Relaxed crystal structures

KGaAs (P4/nmm), relaxed in r2SCAN:
{"group": "P4/nmm", "origin": 2, "cell": {"a": 4.765, "c": 7.17}, "sites": [["Ga", "2a", 0.75, 0.25, 0], ["As", "2c", 0.25, 0.25, 0.1697], ["K", "2c", 0.25, 0.25, 0.6597]]}

NaGaAs (P4/nmm), relaxed in r2SCAN:
{"group": "P4/nmm", "origin": 2, "cell": {"a": 4.706, "c": 6.341}, "sites": [["Ga", "2a", 0.75, 0.25, 0], ["As", "2c", 0.25, 0.25, 0.1901], ["Na", "2c", 0.25, 0.25, 0.658]]}

KGaAs (P-6m2), relaxed in r2SCAN:
{"group": "P-6m2", "cell": {"a": 4.379, "c": 5.126}, "sites": [["K", "1a", 0, 0, 0], ["Ga", "1d", "1/3", "2/3", 0.5], ["As", "1f", "2/3", "1/3", 0.5]]}

CsGaAs (P-6m2), relaxed in r2SCAN:
{"group": "P-6m2", "cell": {"a": 4.382, "c": 5.959}, "sites": [["Cs", "1a", 0, 0, 0], ["Ga", "1d", "1/3", "2/3", 0.5], ["As", "1f", "2/3", "1/3", 0.5]]}

CaGaGe (P-6m2), relaxed in r2SCAN:
{"group": "P-6m2", "cell": {"a": 4.188, "c": 4.385}, "sites": [["Ca", "1a", 0, 0, 0], ["Ga", "1d", "1/3", "2/3", 0.5], ["Ge", "1f", "2/3", "1/3", 0.5]]}
